Relaxed structures from a DFT study of an adlayer of acac on Al/Ni-terminated NiAl(110)

They can include metastable forms and reference structures, such as a clean host or a free molecule. Learned potentials proposed many of the starting structures, and made any amorphous part.

A slab (Al32C5H7Ni32O2), relaxed in rev-vdW-DF2 with the first 32 atoms held:
78
Lattice="9.9787 0 0 -3.3262 9.408 0 0 0 27.5" pbc="T T F"
Ni 0 0 6
Al 2.495 0 6
Ni 4.989 0 6
Al 7.484 0 6
Al -0.832 2.352 6
Ni 1.663 2.352 6
Al 4.158 2.352 6
Ni 6.652 2.352 6
Ni -1.663 4.704 6
Al 0.832 4.704 6
Ni 3.326 4.704 6
Al 5.821 4.704 6
Al -2.495 7.056 6
Ni 0 7.056 6
Al 2.495 7.056 6
Ni 4.989 7.056 6
Al 0.832 1.176 8.037
Ni 3.326 1.176 8.037
Al 5.821 1.176 8.037
Ni 8.316 1.176 8.037
Ni 0 3.528 8.037
Al 2.495 3.528 8.037
Ni 4.989 3.528 8.037
Al 7.484 3.528 8.037
Al -0.832 5.88 8.037
Ni 1.663 5.88 8.037
Al 4.158 5.88 8.037
Ni 6.653 5.88 8.037
Ni -1.663 8.232 8.037
Al 0.832 8.232 8.037
Ni 3.326 8.232 8.037
Al 5.821 8.232 8.037
Ni -0.001 -0.001 10.014
Al 7.484 0.002 10.05
Al -0.831 2.355 10.043
Ni 1.653 2.359 10.011
Al 4.161 2.354 10.049
Ni -1.663 4.703 10.016
Al 0.829 4.701 10.042
Ni 3.327 4.704 10.014
Al 5.826 4.707 10.042
Al 7.482 7.05 10.042
Al 2.493 7.055 10.05
Ni 4.998 7.05 10.016
Al -0.832 9.404 10.048
Ni 4.989 0 10.138
Ni 6.642 2.337 10.064
Ni 0.011 7.071 10.066
Ni 3.312 1.184 11.927
Ni 4.998 3.553 11.948
Ni 1.662 5.857 11.949
Ni -1.685 8.216 11.947
Ni 3.342 8.221 11.938
Ni 8.335 1.184 11.951
Ni 0.008 3.522 11.971
Ni 6.649 5.882 11.975
Al 0.84 1.169 12.148
Al 2.504 3.521 12.148
Al 7.497 3.538 12.138
Al -0.838 5.863 12.136
Al 4.152 5.882 12.152
Al 5.817 8.237 12.152
Al 5.841 1.184 12.373
Al 0.831 8.21 12.371
O 5.738 1.177 14.202
O 0.779 8.263 14.201
H 5.096 3.589 15.136
C 5.024 1.478 15.229
H -1.692 8.028 15.173
C 0.265 8.829 15.235
C 4.001 0.664 15.738
C 5.333 2.796 15.87
C -0.853 8.078 15.892
H 6.414 2.868 16.066
H -0.541 7.039 16.078
H 3.488 1.025 16.629
H 4.768 2.968 16.793
H -1.194 8.543 16.824

A slab (Al32C5H7Ni32O2), relaxed in rev-vdW-DF2 with the first 32 atoms held:
78
Lattice="9.9787 0 0 -3.3262 9.408 0 0 0 27.5" pbc="T T F"
Ni 0 0 6
Al 2.495 0 6
Ni 4.989 0 6
Al 7.484 0 6
Al -0.832 2.352 6
Ni 1.663 2.352 6
Al 4.158 2.352 6
Ni 6.652 2.352 6
Ni -1.663 4.704 6
Al 0.832 4.704 6
Ni 3.326 4.704 6
Al 5.821 4.704 6
Al -2.495 7.056 6
Ni 0 7.056 6
Al 2.495 7.056 6
Ni 4.989 7.056 6
Al 0.832 1.176 8.037
Ni 3.326 1.176 8.037
Al 5.821 1.176 8.037
Ni 8.316 1.176 8.037
Ni 0 3.528 8.037
Al 2.495 3.528 8.037
Ni 4.989 3.528 8.037
Al 7.484 3.528 8.037
Al -0.832 5.88 8.037
Ni 1.663 5.88 8.037
Al 4.158 5.88 8.037
Ni 6.653 5.88 8.037
Ni -1.663 8.232 8.037
Al 0.832 8.232 8.037
Ni 3.326 8.232 8.037
Al 5.821 8.232 8.037
Ni 0.001 0 10.014
Al 2.5 0.003 10.042
Ni 1.672 2.346 10.016
Al 4.157 2.346 10.042
Al 0.833 4.705 10.05
Ni 3.327 4.703 10.014
Al 5.821 4.7 10.048
Al -2.491 7.057 10.049
Al 2.496 7.059 10.043
Ni 4.98 7.062 10.011
Ni 1.665 9.407 10.016
Al 4.155 9.405 10.042
Ni 6.664 2.366 10.065
Al 9.146 2.35 10.05
Ni -1.662 4.703 10.138
Ni -0.01 7.04 10.065
Ni 8.316 1.152 11.949
Ni 0.018 3.516 11.937
Ni 4.97 3.512 11.948
Ni 6.64 5.888 11.928
Ni -1.654 8.256 11.948
Ni 3.324 1.177 11.975
Ni 1.685 5.887 11.95
Ni 3.336 8.225 11.971
Al 5.816 1.159 12.137
Al 4.168 5.872 12.149
Al 0.846 8.242 12.137
Al 5.832 8.224 12.148
Al 0.827 1.177 12.152
Al 2.493 3.532 12.152
Al 7.485 3.505 12.373
Al -0.81 5.887 12.373
O 7.453 3.573 14.202
O -0.894 5.897 14.203
H 4.988 3.329 15.183
C 6.944 4.133 15.242
C -1.597 6.188 15.239
H -1.517 8.3 15.17
C 7.361 5.372 15.75
C 5.829 3.38 15.9
C -1.276 7.497 15.892
H 6.142 2.342 16.086
H -0.194 7.562 16.079
H 6.855 5.727 16.647
H 5.488 3.845 16.832
H -1.831 7.661 16.822

A slab (Al32C5H7Ni32O2), relaxed in rev-vdW-DF2 with the first 32 atoms held:
78
Lattice="9.9787 0 0 -3.3262 9.408 0 0 0 27.5" pbc="T T F"
Ni 0 0 6
Al 2.495 0 6
Ni 4.989 0 6
Al 7.484 0 6
Al -0.832 2.352 6
Ni 1.663 2.352 6
Al 4.158 2.352 6
Ni 6.652 2.352 6
Ni -1.663 4.704 6
Al 0.832 4.704 6
Ni 3.326 4.704 6
Al 5.821 4.704 6
Al -2.495 7.056 6
Ni 0 7.056 6
Al 2.495 7.056 6
Ni 4.989 7.056 6
Al 0.832 1.176 8.037
Ni 3.326 1.176 8.037
Al 5.821 1.176 8.037
Ni 8.316 1.176 8.037
Ni 0 3.528 8.037
Al 2.495 3.528 8.037
Ni 4.989 3.528 8.037
Al 7.484 3.528 8.037
Al -0.832 5.88 8.037
Ni 1.663 5.88 8.037
Al 4.158 5.88 8.037
Ni 6.653 5.88 8.037
Ni -1.663 8.232 8.037
Al 0.832 8.232 8.037
Ni 3.326 8.232 8.037
Al 5.821 8.232 8.037
Ni 0 -0.001 10.014
Al -0.83 2.356 10.042
Ni 1.653 2.359 10.011
Al 4.161 2.354 10.049
Ni -1.662 4.704 10.016
Al 0.829 4.702 10.043
Ni 3.327 4.705 10.014
Al 5.826 4.707 10.042
Ni 4.998 7.05 10.016
Al 2.493 7.055 10.05
Al 7.483 7.05 10.042
Al -0.832 9.404 10.048
Ni 4.989 -0.001 10.138
Al 7.485 0.002 10.05
Ni 6.642 2.337 10.065
Ni 0.011 7.071 10.065
Ni 3.312 1.185 11.927
Ni 8.338 1.185 11.949
Ni 4.998 3.554 11.947
Ni -1.684 8.216 11.947
Ni 3.341 8.219 11.937
Ni 0.009 3.522 11.971
Ni 1.662 5.859 11.95
Ni 6.649 5.883 11.975
Al 0.841 1.169 12.148
Al 2.505 3.522 12.148
Al 7.498 3.54 12.137
Al -0.837 5.864 12.137
Al 4.152 5.882 12.152
Al 5.817 8.237 12.152
Al 5.842 1.184 12.367
Al 0.83 8.21 12.376
O 5.762 1.19 14.196
O 0.791 8.288 14.206
H 5.143 3.606 15.135
C 5.056 1.496 15.226
H -1.69 8.084 15.157
C 0.275 8.863 15.234
C 4.025 0.694 15.737
C 5.383 2.811 15.866
C -0.858 8.128 15.884
H 6.466 2.873 16.049
H -0.561 7.087 16.08
H 3.515 1.061 16.627
H 4.831 2.987 16.796
H -1.204 8.604 16.81

A slab (Al32C5H7Ni32O2), relaxed in rev-vdW-DF2 with the first 32 atoms held:
78
Lattice="9.9787 0 0 -3.3262 9.408 0 0 0 27.5" pbc="T T F"
Ni 0 0 6
Al 2.495 0 6
Ni 4.989 0 6
Al 7.484 0 6
Al -0.832 2.352 6
Ni 1.663 2.352 6
Al 4.158 2.352 6
Ni 6.652 2.352 6
Ni -1.663 4.704 6
Al 0.832 4.704 6
Ni 3.326 4.704 6
Al 5.821 4.704 6
Al -2.495 7.056 6
Ni 0 7.056 6
Al 2.495 7.056 6
Ni 4.989 7.056 6
Al 0.832 1.176 8.037
Ni 3.326 1.176 8.037
Al 5.821 1.176 8.037
Ni 8.316 1.176 8.037
Ni 0 3.528 8.037
Al 2.495 3.528 8.037
Ni 4.989 3.528 8.037
Al 7.484 3.528 8.037
Al -0.832 5.88 8.037
Ni 1.663 5.88 8.037
Al 4.158 5.88 8.037
Ni 6.653 5.88 8.037
Ni -1.663 8.232 8.037
Al 0.832 8.232 8.037
Ni 3.326 8.232 8.037
Al 5.821 8.232 8.037
Al 2.494 0 10.036
Ni 4.99 0.012 10.016
Ni 6.639 2.345 10.014
Al 9.127 2.323 10.022
Al 4.152 2.355 10.05
Al 5.821 4.703 10.036
Al -2.49 7.052 10.05
Al 2.516 7.087 10.019
Ni 5 7.06 10.016
Ni 6.65 9.394 10.015
Al 7.484 0 10.052
Ni 1.661 2.365 10.079
Ni -1.651 4.707 10.079
Al 0.832 4.705 10.116
Ni 3.315 4.703 10.078
Ni 0.003 7.045 10.078
Ni -0.098 3.388 11.922
Ni 1.768 6.027 11.918
Ni 8.295 1.148 11.987
Ni 3.317 1.168 11.959
Ni 4.991 3.538 11.961
Ni 6.647 5.869 11.959
Ni -1.655 8.238 11.961
Ni 3.345 8.26 11.986
Al 0.816 1.125 12.137
Al 7.44 3.497 12.136
Al 4.199 5.908 12.148
Al 0.843 8.281 12.147
Al 5.807 1.184 12.168
Al 2.525 3.507 12.236
Al -0.864 5.903 12.231
Al 5.833 8.222 12.168
O 1.913 3.895 13.904
O -0.273 5.439 13.889
C 1.72 3.796 15.172
C -0.314 5.235 15.159
H 2.635 1.907 15.525
H 7.575 5.472 15.491
H -1.459 6.943 15.727
H 3.705 3.287 15.764
C 0.654 4.452 15.807
C 2.677 2.93 15.934
C -1.456 5.855 15.905
H 0.557 4.325 16.884
H 2.462 2.909 17.008
H -1.414 5.654 16.982

A slab (Al32C10H14Ni32O4), relaxed in rev-vdW-DF2 with the first 32 atoms held:
92
Lattice="9.9787 0 0 -3.3262 9.408 0 0 0 27.5" pbc="T T F"
Ni 0 0 6
Al 2.495 0 6
Ni 4.989 0 6
Al 7.484 0 6
Al -0.832 2.352 6
Ni 1.663 2.352 6
Al 4.158 2.352 6
Ni 6.652 2.352 6
Ni -1.663 4.704 6
Al 0.832 4.704 6
Ni 3.326 4.704 6
Al 5.821 4.704 6
Al -2.495 7.056 6
Ni 0 7.056 6
Al 2.495 7.056 6
Ni 4.989 7.056 6
Al 0.832 1.176 8.037
Ni 3.326 1.176 8.037
Al 5.821 1.176 8.037
Ni 8.316 1.176 8.037
Ni 0 3.528 8.037
Al 2.495 3.528 8.037
Ni 4.989 3.528 8.037
Al 7.484 3.528 8.037
Al -0.832 5.88 8.037
Ni 1.663 5.88 8.037
Al 4.158 5.88 8.037
Ni 6.653 5.88 8.037
Ni -1.663 8.232 8.037
Al 0.832 8.232 8.037
Ni 3.326 8.232 8.037
Al 5.821 8.232 8.037
Ni 0.006 0.006 10.003
Al 7.484 0.016 10.028
Ni 1.692 2.345 10.004
Al 5.809 4.721 9.981
Ni 4.965 7.087 9.981
Al 7.467 7.062 10.012
Al -0.823 9.377 10.002
Al 4.199 2.344 10.055
Al -0.807 2.368 10.057
Ni 6.688 2.359 10.078
Al 0.827 4.705 10.076
Ni 3.275 4.658 10.142
Ni 8.31 4.707 10.078
Ni 0.011 7.029 10.127
Al 2.467 7.025 10.096
Ni 1.676 9.387 10.119
Ni 3.357 1.08 11.873
Ni 8.326 1.169 11.933
Ni 5.109 3.602 11.907
Ni 6.541 5.925 11.866
Ni -1.681 8.22 11.919
Ni 3.356 8.282 11.929
Ni 0.28 3.368 11.999
Al 0.885 1.091 12.122
Ni 1.596 5.826 12.133
Al 4.145 5.936 12.074
Al 7.559 3.577 12.226
Al -0.96 5.933 12.163
Al 5.816 8.251 12.16
Al 2.678 3.343 12.347
Al 5.856 1.206 12.398
Al 0.849 8.21 12.391
O -1.386 4.632 13.501
C -0.07 4.044 13.811
O 2.819 3.84 14.114
C 0.851 5.198 14.066
O 5.825 1.373 14.236
O 0.832 8.437 14.234
C 2.22 5.008 14.35
H 0.399 6.063 14.573
H 9.042 2.291 14.752
H -1.757 8.379 14.801
H 4.038 6.015 14.944
C -0.204 3.082 14.976
C 0.197 9.109 15.14
C 5.084 1.668 15.243
H 0.767 2.609 15.187
C 2.977 5.958 15.235
H 2.54 6.964 15.227
H 5.401 3.757 15.291
C 3.956 0.931 15.647
C -1.061 8.484 15.657
H -0.534 3.633 15.88
C 5.487 2.904 15.988
H -0.859 7.462 16.017
H 6.547 2.83 16.275
H 2.947 5.557 16.265
H 3.377 1.349 16.47
H -1.537 9.07 16.452
H 4.87 3.09 16.874

A slab (Al32C10H14Ni32O4), relaxed in rev-vdW-DF2 with the first 32 atoms held:
92
Lattice="9.9787 0 0 -3.3262 9.408 0 0 0 27.5" pbc="T T F"
Ni 0 0 6
Al 2.495 0 6
Ni 4.989 0 6
Al 7.484 0 6
Al -0.832 2.352 6
Ni 1.663 2.352 6
Al 4.158 2.352 6
Ni 6.652 2.352 6
Ni -1.663 4.704 6
Al 0.832 4.704 6
Ni 3.326 4.704 6
Al 5.821 4.704 6
Al -2.495 7.056 6
Ni 0 7.056 6
Al 2.495 7.056 6
Ni 4.989 7.056 6
Al 0.832 1.176 8.037
Ni 3.326 1.176 8.037
Al 5.821 1.176 8.037
Ni 8.316 1.176 8.037
Ni 0 3.528 8.037
Al 2.495 3.528 8.037
Ni 4.989 3.528 8.037
Al 7.484 3.528 8.037
Al -0.832 5.88 8.037
Ni 1.663 5.88 8.037
Al 4.158 5.88 8.037
Ni 6.653 5.88 8.037
Ni -1.663 8.232 8.037
Al 0.832 8.232 8.037
Ni 3.326 8.232 8.037
Al 5.821 8.232 8.037
Ni 4.99 0.018 10.04
Al 7.486 0.001 10.043
Al 4.154 2.345 10.032
Al -0.824 2.358 10.031
Ni 1.665 2.35 10.005
Al 0.831 4.701 10.029
Ni 3.327 4.722 10.04
Al 5.823 4.705 10.043
Ni 8.313 4.684 10.049
Al 2.491 7.049 10.032
Al -2.487 7.062 10.031
Ni 0.002 7.054 10.005
Al -0.832 9.405 10.029
Ni 6.65 9.389 10.049
Ni 6.653 2.353 10.111
Ni 4.99 7.057 10.111
Ni 3.318 1.157 11.938
Ni 8.34 1.194 11.908
Ni 0.012 3.533 11.944
Ni 4.979 3.515 11.902
Ni 1.655 5.86 11.937
Ni 6.677 5.899 11.908
Ni -1.651 8.237 11.944
Ni 3.316 8.219 11.902
Al 0.843 1.19 12.134
Al 2.498 3.506 12.13
Al -0.82 5.894 12.134
Al 0.835 8.21 12.13
Al 5.828 1.145 12.358
Al 7.498 3.541 12.373
Al 4.165 5.848 12.357
Al 5.834 8.245 12.374
O 5.843 1.272 14.201
O 7.43 3.617 14.22
O 4.18 5.977 14.2
O 5.767 8.321 14.22
H 3.293 1.11 14.992
H 1.628 5.818 14.987
H 8.492 1.312 15.181
C 5.261 1.852 15.193
C 6.7 3.905 15.238
H 6.826 6.017 15.175
C 3.596 6.557 15.192
C 5.038 8.608 15.24
C 5.661 3.089 15.718
C 3.998 7.793 15.718
C 4.083 1.127 15.769
C 2.416 5.833 15.765
C 8.679 0.503 15.911
C 7.013 5.21 15.906
H 4.347 0.075 15.959
H 2.679 4.781 15.955
H 9.751 0.54 16.157
H 8.085 5.249 16.154
H 5.115 3.454 16.588
H 3.452 8.157 16.589
H 3.692 1.594 16.682
H 2.025 6.3 16.678
H 8.079 0.677 16.812
H 6.411 5.386 16.807

A slab (Al32C10H14Ni32O4), relaxed in rev-vdW-DF2 with the first 32 atoms held:
92
Lattice="9.9787 0 0 -3.3262 9.408 0 0 0 27.5" pbc="T T F"
Ni 0 0 6
Al 2.495 0 6
Ni 4.989 0 6
Al 7.484 0 6
Al -0.832 2.352 6
Ni 1.663 2.352 6
Al 4.158 2.352 6
Ni 6.652 2.352 6
Ni -1.663 4.704 6
Al 0.832 4.704 6
Ni 3.326 4.704 6
Al 5.821 4.704 6
Al -2.495 7.056 6
Ni 0 7.056 6
Al 2.495 7.056 6
Ni 4.989 7.056 6
Al 0.832 1.176 8.037
Ni 3.326 1.176 8.037
Al 5.821 1.176 8.037
Ni 8.316 1.176 8.037
Ni 0 3.528 8.037
Al 2.495 3.528 8.037
Ni 4.989 3.528 8.037
Al 7.484 3.528 8.037
Al -0.832 5.88 8.037
Ni 1.663 5.88 8.037
Al 4.158 5.88 8.037
Ni 6.653 5.88 8.037
Ni -1.663 8.232 8.037
Al 0.832 8.232 8.037
Ni 3.326 8.232 8.037
Al 5.821 8.232 8.037
Al 7.49 0.004 10.041
Ni 6.645 2.337 10.046
Al -0.824 2.359 10.029
Ni 1.656 2.357 10.003
Al 4.159 2.352 10.032
Ni -1.654 4.697 10.008
Al 0.828 4.695 10.029
Ni 3.338 4.718 10.045
Al 5.826 4.706 10.033
Al 2.493 7.05 10.041
Ni 0.012 7.068 10.045
Al 7.484 7.051 10.034
Al -0.831 9.407 10.032
Ni 6.643 9.392 10.045
Ni 4.984 0.004 10.107
Ni 4.997 7.051 10.114
Ni 3.325 1.177 11.915
Ni 8.342 1.2 11.92
Ni 4.998 3.532 11.918
Ni 1.649 5.847 11.92
Ni 6.663 5.872 11.932
Ni -1.664 8.223 11.919
Ni 3.333 8.227 11.895
Ni 0.007 3.523 11.967
Al 0.855 1.178 12.131
Al 2.501 3.506 12.13
Al 7.493 3.539 12.133
Al -0.839 5.868 12.134
Al 5.849 1.179 12.356
Al 4.155 5.859 12.377
Al 0.838 8.205 12.357
Al 5.84 8.242 12.377
O 5.777 1.192 14.205
O 4.104 5.936 14.223
O 0.808 8.276 14.205
O 5.75 8.265 14.224
H 8.44 1.279 15.101
H 5.056 3.618 15.097
H 1.607 5.729 15.1
H -1.719 8.145 15.095
C 5.044 1.505 15.214
C 3.558 6.533 15.225
C 5.006 8.58 15.226
C 0.268 8.862 15.214
C 4.012 0.696 15.718
C 3.965 7.78 15.719
C 5.33 2.839 15.835
C -0.894 8.147 15.834
C 8.633 0.497 15.86
C 2.408 5.807 15.858
H 6.411 2.949 16.01
H -0.637 7.092 16.009
H 9.704 0.558 16.108
H 2.707 4.776 16.105
H 3.479 1.073 16.591
H 3.415 8.169 16.576
H 8.028 0.691 16.754
H 4.778 3.006 16.768
H 2.024 6.312 16.753
H -1.238 8.612 16.766

A slab (Al32C15H21Ni32O6), relaxed in rev-vdW-DF2 with the first 32 atoms held:
106
Lattice="9.9787 0 0 -3.3262 9.408 0 0 0 27.5" pbc="T T F"
Ni 0 0 6
Al 2.495 0 6
Ni 4.989 0 6
Al 7.484 0 6
Al -0.832 2.352 6
Ni 1.663 2.352 6
Al 4.158 2.352 6
Ni 6.652 2.352 6
Ni -1.663 4.704 6
Al 0.832 4.704 6
Ni 3.326 4.704 6
Al 5.821 4.704 6
Al -2.495 7.056 6
Ni 0 7.056 6
Al 2.495 7.056 6
Ni 4.989 7.056 6
Al 0.832 1.176 8.037
Ni 3.326 1.176 8.037
Al 5.821 1.176 8.037
Ni 8.316 1.176 8.037
Ni 0 3.528 8.037
Al 2.495 3.528 8.037
Ni 4.989 3.528 8.037
Al 7.484 3.528 8.037
Al -0.832 5.88 8.037
Ni 1.663 5.88 8.037
Al 4.158 5.88 8.037
Ni 6.653 5.88 8.037
Ni -1.663 8.232 8.037
Al 0.832 8.232 8.037
Ni 3.326 8.232 8.037
Al 5.821 8.232 8.037
Al 2.487 0.011 10.028
Ni 4.993 0.018 10.036
Al 4.144 2.353 10.019
Al 9.137 2.358 10.009
Ni 3.305 4.684 10.046
Al 5.803 4.711 10.022
Ni -0.013 7.053 10.045
Al 2.491 7.055 9.985
Ni 4.996 7.074 10.047
Al 7.473 7.069 10.016
Ni -0.006 0.016 10.132
Ni 6.643 2.341 10.122
Ni 1.652 2.359 10.127
Ni -1.656 4.708 10.116
Al 0.839 4.724 10.052
Al 4.147 9.396 10.05
Ni 3.318 1.215 11.938
Ni 8.343 1.153 11.864
Ni 0.049 3.496 11.86
Ni 4.931 3.509 11.932
Ni 6.639 5.929 11.927
Ni 1.721 5.969 11.909
Ni -1.698 8.237 11.928
Ni 3.258 8.161 11.895
Al 7.369 3.609 12.136
Al 4.171 5.857 12.101
Al 0.786 8.28 12.09
Al -0.873 5.954 12.212
Al 0.873 1.147 12.336
Al 5.761 1.17 12.287
Al 2.506 3.568 12.436
Al 5.787 8.197 12.373
O 8.288 2.942 13.598
O -0.14 5.454 13.846
O 6.326 0.826 14.037
O 0.55 1.277 14.132
O 5.221 8.467 14.152
O 2.205 3.834 14.254
C 8.198 2.981 14.9
H -0.376 7.945 14.94
C 0.133 5.884 15.034
H 3.994 0.911 15.097
H 6.135 3.49 15.052
H 7.226 4.864 15.086
H 5.05 5.967 15.053
C 6.025 0.263 15.153
C 4.598 8.03 15.185
C 0.141 1.432 15.336
H -1.727 6.902 15.334
C 2.076 4.333 15.428
C 7.104 3.833 15.457
C -0.656 7.053 15.534
C 9.056 2.26 15.727
C 3.449 8.633 15.722
C 4.792 0.763 15.846
C 1.15 5.32 15.81
C 5.121 6.769 15.811
H 4.055 3.845 16.078
H 6.188 6.875 16.055
H 1.949 0.677 16.212
H 5.008 1.751 16.282
H -2.749 8.975 16.271
C 0.864 0.625 16.382
C 3.028 3.806 16.471
H 4.457 0.092 16.648
H 7.083 3.829 16.556
H -0.486 7.254 16.601
H 3.059 8.202 16.645
H 2.799 2.749 16.673
H 4.563 6.478 16.71
H 8.865 2.332 16.798
H 1.238 5.691 16.831
H 0.626 0.95 17.403
H 2.97 4.366 17.414

A slab (Al32C15H21Ni32O6), relaxed in rev-vdW-DF2 with the first 32 atoms held:
106
Lattice="9.9787 0 0 -3.3262 9.408 0 0 0 27.5" pbc="T T F"
Ni 0 0 6
Al 2.495 0 6
Ni 4.989 0 6
Al 7.484 0 6
Al -0.832 2.352 6
Ni 1.663 2.352 6
Al 4.158 2.352 6
Ni 6.652 2.352 6
Ni -1.663 4.704 6
Al 0.832 4.704 6
Ni 3.326 4.704 6
Al 5.821 4.704 6
Al -2.495 7.056 6
Ni 0 7.056 6
Al 2.495 7.056 6
Ni 4.989 7.056 6
Al 0.832 1.176 8.037
Ni 3.326 1.176 8.037
Al 5.821 1.176 8.037
Ni 8.316 1.176 8.037
Ni 0 3.528 8.037
Al 2.495 3.528 8.037
Ni 4.989 3.528 8.037
Al 7.484 3.528 8.037
Al -0.832 5.88 8.037
Ni 1.663 5.88 8.037
Al 4.158 5.88 8.037
Ni 6.653 5.88 8.037
Ni -1.663 8.232 8.037
Al 0.832 8.232 8.037
Ni 3.326 8.232 8.037
Al 5.821 8.232 8.037
Al 4.144 2.338 10.009
Al 0.845 4.718 10.014
Ni 3.357 4.73 10.016
Al 5.834 4.71 10.043
Al -2.477 7.074 10.01
Ni 0.024 7.096 10.031
Al 2.499 7.052 10.028
Al -0.84 9.405 10.033
Al 4.13 9.373 9.998
Ni 1.626 2.333 10.06
Ni 6.644 2.324 10.093
Al 9.142 2.354 10.079
Ni -1.654 4.689 10.065
Ni 5.01 7.059 10.09
Ni 1.643 9.406 10.102
Ni 6.631 9.401 10.087
Ni 8.224 1.04 11.86
Ni 3.311 1.163 11.923
Ni 4.978 3.486 11.882
Ni 0.052 3.641 11.932
Ni 1.688 5.893 11.922
Ni 6.694 5.959 11.897
Ni -1.672 8.241 11.949
Ni 3.311 8.195 11.91
Al 2.547 3.547 12.055
Al -0.804 5.938 12.086
Al 0.861 1.146 12.221
Al 7.438 3.568 12.194
Al 4.18 5.849 12.337
Al 5.798 1.153 12.36
Al 0.828 8.214 12.461
Al 5.814 8.216 12.485
O 0.208 2.188 13.671
O 7.825 3.491 13.979
O 5.752 1.035 14.203
O 4.309 5.779 14.189
O 0.761 8.054 14.319
O 5.71 8.321 14.356
C 0.409 2.542 14.908
H 2.512 2.246 15.02
C 8.362 3.986 15.039
H 7.801 6.023 15.016
H 1.832 5.31 15.059
H 5.219 3.355 15.228
C 3.721 6.236 15.24
C 5.212 1.24 15.348
C 4.968 8.41 15.4
H 1.564 0.844 15.47
C 0.624 8.486 15.516
H 8.246 1.112 15.559
C 1.603 1.941 15.57
C -0.414 3.477 15.555
H 6.563 4.976 15.674
C 7.647 5.142 15.668
C 2.642 5.371 15.812
C 4.028 7.461 15.834
C 4.444 0.288 16.023
C 5.445 2.578 15.979
H 3.019 4.348 15.952
H -1.277 7.775 16.148
C 8.46 0.253 16.212
H 6.508 2.686 16.243
H 0.013 6.572 16.252
C -0.217 7.631 16.421
H 9.503 0.35 16.546
H -0.096 3.822 16.54
H 1.693 2.219 16.629
H 8.007 5.367 16.68
H 3.472 7.716 16.736
H 2.242 5.755 16.76
H 4.836 2.726 16.881
H 4.142 0.54 17.041
H 7.795 0.279 17.085
H -0.089 7.884 17.482

A slab (Al32C15H21Ni32O6), relaxed in rev-vdW-DF2 with the first 32 atoms held:
106
Lattice="9.9787 0 0 -3.3262 9.408 0 0 0 27.5" pbc="T T F"
Ni 0 0 6
Al 2.495 0 6
Ni 4.989 0 6
Al 7.484 0 6
Al -0.832 2.352 6
Ni 1.663 2.352 6
Al 4.158 2.352 6
Ni 6.652 2.352 6
Ni -1.663 4.704 6
Al 0.832 4.704 6
Ni 3.326 4.704 6
Al 5.821 4.704 6
Al -2.495 7.056 6
Ni 0 7.056 6
Al 2.495 7.056 6
Ni 4.989 7.056 6
Al 0.832 1.176 8.037
Ni 3.326 1.176 8.037
Al 5.821 1.176 8.037
Ni 8.316 1.176 8.037
Ni 0 3.528 8.037
Al 2.495 3.528 8.037
Ni 4.989 3.528 8.037
Al 7.484 3.528 8.037
Al -0.832 5.88 8.037
Ni 1.663 5.88 8.037
Al 4.158 5.88 8.037
Ni 6.653 5.88 8.037
Ni -1.663 8.232 8.037
Al 0.832 8.232 8.037
Ni 3.326 8.232 8.037
Al 5.821 8.232 8.037
Al 2.489 0.005 10.009
Al 7.472 0.005 10.016
Ni 6.641 2.338 10.048
Al 4.168 2.364 10.05
Al 9.138 2.365 10.022
Ni -1.649 4.728 10.046
Al 0.828 4.714 10.019
Ni 3.314 4.692 10.036
Al 5.823 4.706 9.985
Al 2.485 7.058 10.028
Ni 4.992 7.068 10.044
Ni 1.673 2.361 10.121
Al 7.471 7.041 10.052
Ni -0.007 7.062 10.127
Ni -3.323 9.399 10.117
Ni 1.65 9.407 10.132
Ni 3.362 1.155 11.864
Ni 8.272 1.171 11.928
Ni 0.003 3.583 11.933
Ni 5.039 3.613 11.894
Ni 6.593 5.792 11.909
Ni 1.63 5.871 11.937
Ni -1.61 8.194 11.86
Ni 3.316 8.261 11.927
Al 0.724 1.254 12.139
Al 7.515 3.521 12.101
Al 4.102 5.906 12.089
Al 5.742 8.245 12.21
Al 2.485 3.584 12.286
Al 0.879 8.199 12.334
Al 5.849 1.217 12.373
Al -0.858 5.852 12.433
O 1.664 0.61 13.601
O 6.471 7.71 13.835
O 3.011 3.168 14.034
O 0.658 8.456 14.132
O 5.414 1.656 14.156
O -1.195 6.042 14.252
C 1.608 0.691 14.902
H 4.05 7.141 14.948
H 0.447 2.47 15.047
H 7.72 2.641 15.045
C 6.164 7.325 15.03
H 9.491 0.986 15.11
C 3.447 3.649 15.144
H 2.183 5.365 15.072
C 5.622 2.396 15.183
C 0.383 8.8 15.335
H 4.602 8.757 15.332
C -1.707 6.006 15.427
C 0.449 1.447 15.464
C 4.806 7.695 15.536
C 2.578 0.125 15.727
C 4.674 3.287 15.714
C 6.985 2.324 15.809
C 2.573 4.659 15.827
C 7.036 6.558 15.809
H 7.234 1.284 16.069
H -0.6 4.299 16.09
H 1.675 7.341 16.234
H 2.305 8.99 16.233
H 1.702 4.141 16.258
C 1.39 8.393 16.377
C -0.894 5.288 16.473
H 0.459 1.481 16.563
H 4.956 3.807 16.631
H 3.096 5.196 16.629
H 4.676 7.474 16.605
H 7.078 2.959 16.698
H 0.033 5.849 16.663
H 2.455 0.29 16.797
H 6.72 6.364 16.834
H -1.436 5.172 17.421
H 1.023 8.548 17.4
